Relaxed structures: Pnma Co2Si(101) on R-3m RbLaS2(0001)

2 cells of Co2Si(101) on 4 of RbLaS2(0001), with [010] along [1-100]; the film is strained by +1.7% and +1.4% in the plane and −1.1% along its normal. The learned potential PET-MAD placed the film on the substrate, for up to three pairs of terminations. DFT then relaxed up to 6 Å on each side of the interface, with the rest of the substrate held and the rest of the film rigid, and the same atoms of each slab alone.

The interface (48 Co, 12 La, 12 Rb, 24 S and 24 Si atoms), relaxed in r2SCAN+rVV10:
120
Lattice="-6.4429 -3.7198 0 4.2953 -7.4397 0 0 0 50.4" pbc="T T F"
Rb -0.037 -7.46 7.404
Rb -2.185 -3.741 7.404
S -2.128 -8.666 9.418
S 2.11 -8.699 9.356
S -0.038 -4.979 9.356
S -4.275 -4.946 9.418
La -0.025 -9.93 10.947
La -2.172 -6.21 10.947
La 2.159 -6.192 10.863
La 0.011 -2.472 10.863
S 4.267 -7.454 12.431
S 0.022 -7.424 12.438
S -2.126 -3.704 12.438
S 2.119 -3.734 12.431
Rb -2.148 -8.68 14.672
Rb -4.295 -4.96 14.672
Rb 0 -4.96 14.672
Rb -2.148 -1.24 14.672
S -2.148 -6.2 16.948
S 2.148 -6.2 16.948
S -4.295 -2.48 16.948
S 0 -2.48 16.948
La 0 -7.44 18.475
La -2.148 -3.72 18.475
La 2.148 -3.72 18.475
La 0 0 18.475
S -2.148 -8.68 20.002
S -4.295 -4.96 20.002
S 0 -4.96 20.002
S -2.148 -1.24 20.002
Rb -2.148 -6.2 22.278
Rb 2.148 -6.2 22.278
Rb -4.295 -2.48 22.278
Rb 0 -2.48 22.278
S -0.017 -7.462 24.506
S -4.261 -7.426 24.53
S -6.412 -3.71 24.535
S -2.173 -3.736 24.505
La 0.017 -4.953 26.006
La -2.129 -1.242 26.024
La -2.154 -8.694 26.113
La -4.308 -4.973 26.123
S 2.127 -6.215 27.5
S -0.03 -2.51 27.518
S -2.106 -6.178 27.558
S -4.244 -2.472 27.59
Rb 0.024 -7.4 29.566
Rb -2.079 -3.75 29.661
Si -4.636 -3.058 32.36
Si -1.396 -1.193 32.366
Co -2.817 -9.909 32.635
Co 0.417 -8.072 32.667
Si -1.906 -7.763 32.911
Co -4.165 -7.575 32.941
Si 1.311 -5.905 32.912
Co -3.469 -5.063 32.928
Co -0.243 -3.205 32.928
Co -0.944 -5.716 32.955
Co -5.962 -4.458 33.436
Co -2.738 -2.609 33.418
Co -0.921 -9.478 34.299
Co 2.303 -7.616 34.3
Si -4.951 -6.215 34.519
Si -1.729 -4.354 34.525
Co -3.36 -8.969 34.747
Co -2.664 -6.456 34.748
Co 0.558 -4.597 34.749
Co -0.138 -7.112 34.755
Co -3.994 -4.148 35.04
Co -0.775 -2.289 35.04
Si -2.193 -10.991 35.424
Si 1.032 -9.137 35.413
Si -1.733 -8.07 36.117
Si 1.49 -6.209 36.117
Co -4.224 -7.473 36.439
Co -1.003 -5.612 36.441
Co -0.571 -10.077 36.766
Co 2.648 -8.219 36.766
Co -5.551 -5.175 36.772
Co -2.329 -3.314 36.773
Si -3.272 -5.402 36.938
Si -0.051 -3.542 36.938
Co -3.027 -9.547 37.274
Co 0.194 -7.686 37.276
Co -2.271 -7.136 38.126
Co 0.95 -5.277 38.126
Si -6.332 -3.821 38.464
Si -3.11 -1.961 38.464
Co -4.738 -6.585 38.646
Co -1.517 -4.725 38.646
Co -4.054 -4.046 38.632
Co -0.833 -2.186 38.632
Co -1.08 -9.202 38.953
Co 2.142 -7.342 38.953
Si -3.582 -8.585 39.268
Si -0.361 -6.725 39.268
Si -3.119 -5.667 39.974
Si 0.103 -3.807 39.974
Co -5.623 -5.05 40.355
Co -2.401 -3.191 40.355
Co -1.955 -7.681 40.645
Co 1.266 -5.821 40.645
Co -2.665 -10.176 40.666
Co 0.557 -8.316 40.666
Si -4.668 -2.984 40.871
Si -1.446 -1.124 40.871
Co -4.397 -7.174 41.115
Co -1.175 -5.314 41.115
Co -3.661 -4.729 41.96
Co -0.439 -2.869 41.96
Si -3.422 -8.861 42.431
Si -0.201 -7.001 42.431
Co -6.132 -4.164 42.45
Co -2.911 -2.304 42.45
Co -1.169 -9.044 42.458
Co 2.052 -7.184 42.458
Co -2.516 -6.709 42.744
Co 0.706 -4.849 42.744
Si -4.99 -6.146 43.023
Si -1.768 -4.286 43.023

The strained slab of Pnma Co2Si(101) alone (48 Co and 24 Si atoms), relaxed in r2SCAN+rVV10:
72
Lattice="-6.4429 -3.7198 0 4.2953 -7.4397 0 0 0 24" pbc="T T F"
Si -4.635 -3.045 6.669
Si -1.413 -1.186 6.67
Co -2.821 -9.905 6.942
Co 0.4 -8.045 6.942
Si -1.918 -7.751 7.201
Co -4.173 -7.565 7.248
Si 1.304 -5.891 7.201
Co -0.951 -5.705 7.248
Co -3.479 -5.048 7.231
Co -0.257 -3.188 7.231
Co -5.972 -4.448 7.728
Co -2.751 -2.589 7.728
Co -0.933 -9.457 8.595
Co 2.289 -7.597 8.595
Si -4.96 -6.201 8.817
Si -1.739 -4.341 8.817
Co -3.37 -8.954 9.047
Co -0.149 -7.094 9.047
Co -2.672 -6.444 9.046
Co 0.549 -4.584 9.046
Co -4.006 -4.133 9.341
Co -0.785 -2.273 9.341
Si -2.203 -10.977 9.716
Si 1.019 -9.117 9.716
Si -1.744 -8.052 10.416
Si 1.477 -6.192 10.416
Co -4.236 -7.456 10.737
Co -1.014 -5.596 10.737
Co -0.584 -10.06 11.063
Co 2.637 -8.2 11.063
Co -5.563 -5.156 11.072
Co -2.342 -3.296 11.072
Si -3.284 -5.384 11.236
Si -0.063 -3.524 11.235
Co -3.039 -9.529 11.573
Co 0.183 -7.669 11.573
Co -2.284 -7.117 12.424
Co 0.938 -5.257 12.424
Si -6.344 -3.802 12.762
Si -3.123 -1.942 12.762
Co -4.75 -6.566 12.944
Co -1.529 -4.706 12.944
Co -4.066 -4.027 12.93
Co -0.845 -2.167 12.93
Co -1.092 -9.183 13.252
Co 2.129 -7.323 13.252
Si -3.595 -8.565 13.566
Si -0.373 -6.705 13.566
Si -3.131 -5.648 14.273
Si 0.09 -3.788 14.273
Co -5.635 -5.031 14.654
Co -2.414 -3.171 14.654
Co -1.968 -7.662 14.943
Co 1.254 -5.802 14.943
Co -2.677 -10.157 14.964
Co 0.545 -8.297 14.964
Si -4.68 -2.965 15.169
Si -1.458 -1.105 15.169
Co -4.409 -7.155 15.414
Co -1.187 -5.295 15.414
Co -3.673 -4.71 16.259
Co -0.451 -2.85 16.259
Si -3.435 -8.841 16.729
Si -0.213 -6.981 16.729
Co -6.145 -4.145 16.748
Co -2.923 -2.285 16.748
Co -1.182 -9.025 16.756
Co 2.04 -7.165 16.756
Co -2.528 -6.69 17.042
Co 0.693 -4.83 17.042
Si -5.002 -6.127 17.322
Si -1.78 -4.267 17.322

The interface (48 Co, 12 La, 12 Rb, 24 S and 24 Si atoms), relaxed in r2SCAN+rVV10:
120
Lattice="-6.4429 -3.7198 0 4.2953 -7.4397 0 0 0 50.4" pbc="T T F"
Rb -0.037 -7.46 7.53
Rb -2.185 -3.741 7.53
S -2.128 -8.666 9.544
S 2.11 -8.699 9.482
S -0.038 -4.979 9.482
S -4.275 -4.946 9.544
La 2.159 -6.192 10.989
La 0.011 -2.472 10.989
La -0.025 -9.93 11.073
La -2.172 -6.21 11.073
S 4.267 -7.454 12.557
S 0.022 -7.424 12.564
S -2.126 -3.704 12.564
S 2.119 -3.734 12.557
Rb -2.148 -8.68 14.798
Rb -4.295 -4.96 14.798
Rb 0 -4.96 14.798
Rb -2.148 -1.24 14.798
S -2.148 -6.2 17.074
S 2.148 -6.2 17.074
S -4.295 -2.48 17.074
S 0 -2.48 17.074
La 0 -7.44 18.601
La -2.148 -3.72 18.601
La 2.148 -3.72 18.601
La 0 0 18.601
S -2.148 -8.68 20.128
S -4.295 -4.96 20.128
S 0 -4.96 20.128
S -2.148 -1.24 20.128
Rb -2.148 -6.2 22.404
Rb 2.148 -6.2 22.404
Rb -4.295 -2.48 22.404
Rb 0 -2.48 22.404
S -0.031 -7.443 24.624
S -2.183 -3.72 24.624
S -2.128 -11.128 24.653
S -4.273 -7.408 24.651
La 2.151 -8.657 26.133
La 0.004 -4.935 26.126
La -2.171 -8.67 26.237
La -4.32 -4.949 26.238
S 2.106 -6.202 27.622
S -0.041 -2.483 27.617
S 0.028 -9.872 27.698
S -2.12 -6.152 27.677
Rb 0.008 -7.351 29.719
Rb -2.117 -3.66 29.733
Co -4.357 -2.529 32.584
Co -1.13 -0.658 32.568
Si -3.981 -6.892 32.671
Si -0.739 -5.059 32.745
Co -2.316 -9.765 32.93
Co 0.907 -7.921 32.946
Co -1.713 -7.117 32.917
Co 1.528 -5.256 32.901
Co -2.999 -4.863 33.133
Co 0.215 -3.006 33.127
Si -5.352 -4.517 33.156
Si -2.152 -2.611 33.239
Si -0.791 -8.702 34.287
Si 2.438 -6.84 34.281
Co -3.226 -8.204 34.553
Co 0.008 -6.356 34.565
Co -3.886 -3.349 34.823
Co -0.653 -1.477 34.816
Co -4.581 -5.855 34.88
Co -1.355 -3.999 34.891
Si -2.29 -6.101 35.009
Si 0.932 -4.242 35.001
Co -2.043 -10.246 35.403
Co 1.185 -8.397 35.405
Co -1.31 -7.795 36.259
Co 1.912 -5.937 36.257
Si -5.351 -4.519 36.548
Si -2.127 -2.661 36.556
Co -3.76 -7.273 36.735
Co -0.538 -5.414 36.738
Co -3.072 -4.75 36.717
Co 0.153 -2.889 36.714
Co -0.096 -9.901 37.044
Co 3.128 -8.04 37.044
Si -2.59 -9.3 37.379
Si 0.633 -7.441 37.378
Si -2.136 -6.366 38.109
Si 1.086 -4.506 38.109
Co -4.638 -5.756 38.449
Co -1.416 -3.896 38.449
Co -0.977 -8.373 38.729
Co 2.244 -6.513 38.729
Co -5.957 -3.465 38.785
Co -2.735 -1.605 38.785
Si -3.68 -3.691 38.924
Si -0.459 -1.831 38.924
Co -3.433 -7.84 39.231
Co -0.211 -5.98 39.231
Co -2.696 -5.399 40.092
Co 0.525 -3.539 40.092
Si -2.449 -9.541 40.467
Si 0.772 -7.681 40.467
Co -0.165 -9.779 40.613
Co 3.057 -7.92 40.613
Co -5.144 -4.878 40.662
Co -1.922 -3.019 40.662
Co -1.51 -7.45 40.893
Co 1.711 -5.59 40.893
Si -3.953 -6.941 41.214
Si -0.731 -5.081 41.214
Si -3.643 -3.756 42.226
Si -0.421 -1.896 42.226
Co -1.72 -10.804 42.369
Co 1.502 -8.944 42.369
Co -2.402 -5.906 42.539
Co 0.819 -4.046 42.539
Co -3.031 -8.528 42.582
Co 0.19 -6.668 42.582
Si -0.778 -8.714 42.703
Si 2.444 -6.854 42.703
Co -4.704 -5.638 42.902
Co -1.483 -3.778 42.902

The strained slab of Pnma Co2Si(101) alone (48 Co and 24 Si atoms), relaxed in r2SCAN+rVV10:
72
Lattice="-6.4429 -3.7198 0 4.2953 -7.4397 0 0 0 24" pbc="T T F"
Co -0.074 -9.938 6.83
Co 3.147 -8.078 6.83
Si -3.985 -6.885 6.954
Si -0.764 -5.024 6.954
Co -2.34 -9.735 7.194
Co 0.882 -7.875 7.194
Co -1.714 -7.098 7.164
Co 1.507 -5.238 7.164
Co -3.017 -4.842 7.385
Si -5.38 -4.468 7.446
Co 0.205 -2.982 7.385
Si -2.158 -2.61 7.444
Si -0.799 -8.682 8.54
Si 2.422 -6.822 8.54
Co -3.236 -8.182 8.814
Co -0.014 -6.322 8.814
Co -4.594 -5.829 9.137
Co -1.373 -3.97 9.137
Co -3.897 -3.318 9.072
Co -0.676 -1.458 9.072
Si -2.304 -6.076 9.258
Si 0.917 -4.216 9.258
Co -2.055 -10.228 9.658
Co 1.167 -8.368 9.658
Co -1.325 -7.771 10.511
Co 1.896 -5.911 10.511
Si -5.364 -4.496 10.806
Si -2.143 -2.636 10.806
Co -3.775 -7.248 10.991
Co -0.554 -5.388 10.991
Co -3.085 -4.725 10.968
Co 0.137 -2.865 10.968
Co -0.11 -9.876 11.298
Co 3.112 -8.016 11.298
Si -2.604 -9.275 11.632
Si 0.617 -7.415 11.633
Si -2.151 -6.34 12.363
Si 1.07 -4.48 12.363
Co -4.653 -5.73 12.703
Co -1.432 -3.87 12.703
Co -1.677 -10.879 13.039
Co 1.544 -9.019 13.039
Co -0.993 -8.347 12.983
Co 2.229 -6.487 12.983
Si -3.696 -3.665 13.178
Si -0.474 -1.805 13.178
Co -3.448 -7.814 13.485
Co -0.227 -5.955 13.485
Co -2.712 -5.373 14.345
Co 0.51 -3.513 14.345
Si -2.465 -9.515 14.721
Si 0.757 -7.656 14.721
Co -0.18 -9.754 14.867
Co 3.041 -7.894 14.867
Co -5.159 -4.853 14.916
Co -1.938 -2.993 14.916
Co -1.526 -7.424 15.147
Co 1.696 -5.564 15.147
Si -3.968 -6.915 15.468
Si -0.747 -5.055 15.468
Si -3.658 -3.73 16.48
Si -0.437 -1.87 16.48
Co -1.735 -10.778 16.623
Co 1.486 -8.918 16.623
Co -3.047 -8.502 16.836
Co 0.175 -6.643 16.836
Co -2.418 -5.88 16.793
Co 0.804 -4.02 16.793
Si -0.793 -8.688 16.957
Si 2.428 -6.829 16.957
Co -4.72 -5.612 17.156
Co -1.498 -3.752 17.156

The interface (48 Co, 12 La, 12 Rb, 24 S and 24 Si atoms), relaxed in r2SCAN+rVV10:
120
Lattice="-6.4429 -3.7198 0 4.2953 -7.4397 0 0 0 50.4" pbc="T T F"
Rb -0.037 -7.46 7.127
Rb -2.185 -3.741 7.127
S -2.128 -8.666 9.142
S 2.11 -8.699 9.079
S -0.038 -4.979 9.079
S -4.275 -4.946 9.142
La 2.159 -6.192 10.586
La 0.011 -2.472 10.586
La -0.025 -9.93 10.67
La -2.172 -6.21 10.67
S 4.267 -7.454 12.154
S 0.022 -7.424 12.161
S -2.126 -3.704 12.161
S 2.119 -3.734 12.154
Rb -2.148 -8.68 14.395
Rb -4.295 -4.96 14.395
Rb 0 -4.96 14.395
Rb -2.148 -1.24 14.395
S -2.148 -6.2 16.671
S 2.148 -6.2 16.671
S -4.295 -2.48 16.671
S 0 -2.48 16.671
La 0 -7.44 18.198
La -2.148 -3.72 18.198
La 2.148 -3.72 18.198
La 0 0 18.198
S -2.148 -8.68 19.725
S -4.295 -4.96 19.725
S 0 -4.96 19.725
S -2.148 -1.24 19.725
Rb -2.148 -6.2 22.001
Rb 2.148 -6.2 22.001
Rb -4.295 -2.48 22.001
Rb 0 -2.48 22.001
S -0.024 -7.461 24.247
S -4.257 -7.432 24.279
S -6.405 -3.709 24.277
S -2.164 -3.742 24.25
La 0.024 -4.967 25.758
La -2.131 -1.234 25.754
La -2.156 -8.7 25.871
La -4.296 -4.974 25.857
S -0.015 -2.5 27.239
S -2.088 -6.2 27.34
S 2.112 -6.232 27.273
S -4.246 -2.458 27.322
Rb -2.077 -3.703 29.292
Rb 0.068 -7.455 29.453
Si -4.269 -3.526 32.318
Si -1.041 -1.666 32.315
Co -5.225 -5.582 32.449
Co -2.679 -6.301 32.455
Co 0.568 -4.429 32.457
Co -2.006 -3.72 32.486
Co -2.256 -10.727 32.674
Co 0.971 -8.876 32.691
Si -1.518 -8.269 32.984
Si 1.69 -6.419 32.982
Si -4.268 -7.239 33.731
Si -1.034 -5.403 33.699
Co -3.533 -4.809 34.12
Co -0.299 -2.942 34.119
Co -0.593 -9.892 34.409
Co -3.112 -9.244 34.376
Co 2.633 -8.029 34.41
Co 0.115 -7.393 34.391
Si -5.811 -4.57 34.525
Si -2.589 -2.709 34.543
Co -2.321 -6.886 34.904
Co 0.894 -5.03 34.905
Co -1.591 -4.437 35.738
Co -4.817 -6.289 35.758
Si -1.351 -8.578 36.109
Si 1.874 -6.716 36.109
Co -2.284 -10.68 36.247
Co 0.937 -8.818 36.254
Co -4.046 -3.899 36.273
Co -0.828 -2.042 36.273
Co -3.617 -8.367 36.577
Co -0.395 -6.508 36.58
Si -2.885 -5.911 36.9
Si 0.333 -4.053 36.9
Si -5.649 -4.845 37.638
Si -2.428 -2.986 37.638
Co -0.625 -9.837 37.971
Co 2.596 -7.977 37.971
Co -1.956 -7.522 38.293
Co -4.497 -6.842 38.271
Co 1.266 -5.662 38.293
Co -1.276 -4.982 38.271
Si -2.892 -9.624 38.437
Si 0.33 -7.765 38.437
Co -3.735 -4.443 38.814
Co -0.513 -2.583 38.814
Co -6.191 -3.912 39.635
Co -2.97 -2.052 39.635
Si -2.736 -6.171 40.003
Si 0.486 -4.311 40.003
Co -1.147 -8.927 40.126
Co -3.679 -8.259 40.132
Co 2.074 -7.067 40.126
Co -0.457 -6.399 40.132
Co -5.007 -5.959 40.476
Co -1.786 -4.099 40.476
Si -4.271 -3.515 40.85
Si -1.05 -1.655 40.85
Si -2.704 -9.947 41.407
Si 0.517 -8.087 41.407
Co -1.991 -7.462 41.896
Co 1.23 -5.602 41.896
Co -3.31 -5.173 42.111
Co -5.886 -4.437 42.15
Co -0.088 -3.314 42.111
Co -2.665 -2.577 42.15
Si -4.259 -7.252 42.301
Si -1.038 -5.392 42.301
Co -0.81 -9.509 42.548
Co 2.412 -7.649 42.548
Co -3.232 -9.034 43.285
Co -0.01 -7.174 43.285

The strained slab of Pnma Co2Si(101) alone (48 Co and 24 Si atoms), relaxed in r2SCAN+rVV10:
72
Lattice="-6.4429 -3.7198 0 4.2953 -7.4397 0 0 0 24" pbc="T T F"
Si -4.261 -3.522 6.482
Si -1.039 -1.663 6.486
Co -2.673 -6.271 6.64
Co -5.224 -5.571 6.644
Co 0.56 -4.43 6.643
Co -2.004 -3.712 6.644
Co -2.253 -10.72 6.856
Co 0.97 -8.859 6.856
Si -1.525 -8.261 7.166
Si 1.702 -6.409 7.164
Si -4.263 -7.237 7.902
Si -1.041 -5.377 7.901
Co -3.527 -4.793 8.3
Co -0.304 -2.934 8.298
Co -0.59 -9.88 8.583
Co -3.109 -9.235 8.56
Co 2.632 -8.02 8.585
Co 0.111 -7.375 8.56
Si -5.811 -4.557 8.706
Si -2.589 -2.697 8.706
Co -2.324 -6.875 9.084
Co 0.898 -5.016 9.088
Co -4.817 -6.276 9.929
Co -1.596 -4.417 9.929
Si -1.349 -8.565 10.285
Si 1.873 -6.706 10.286
Co -2.284 -10.666 10.427
Co 0.937 -8.807 10.427
Co -4.05 -3.885 10.452
Co -0.828 -2.026 10.45
Co -3.617 -8.354 10.757
Co -0.396 -6.495 10.757
Si -2.888 -5.897 11.08
Si 0.333 -4.036 11.08
Si -5.652 -4.829 11.817
Si -2.43 -2.969 11.817
Co -0.628 -9.821 12.15
Co 2.593 -7.961 12.15
Co -4.5 -6.826 12.449
Co -1.278 -4.966 12.449
Co -1.958 -7.506 12.472
Co 1.263 -5.646 12.472
Si -2.895 -9.608 12.615
Si 0.327 -7.748 12.615
Co -3.737 -4.426 12.992
Co -0.516 -2.567 12.992
Co -6.194 -3.896 13.813
Co -2.972 -2.036 13.813
Si -2.738 -6.155 14.181
Si 0.483 -4.295 14.181
Co -1.15 -8.91 14.305
Co -3.681 -8.243 14.31
Co 2.072 -7.05 14.305
Co -0.46 -6.383 14.31
Co -5.01 -5.943 14.654
Co -1.788 -4.083 14.654
Si -4.274 -3.499 15.029
Si -1.052 -1.639 15.029
Si -2.707 -9.93 15.586
Si 0.514 -8.07 15.586
Co -1.994 -7.445 16.075
Co 1.228 -5.585 16.075
Co -3.312 -5.157 16.289
Co -5.889 -4.42 16.328
Co -0.091 -3.297 16.289
Co -2.667 -2.56 16.328
Si -4.262 -7.235 16.48
Si -1.04 -5.375 16.48
Co -0.812 -9.492 16.727
Co 2.409 -7.632 16.727
Co -3.234 -9.017 17.464
Co -0.013 -7.157 17.464
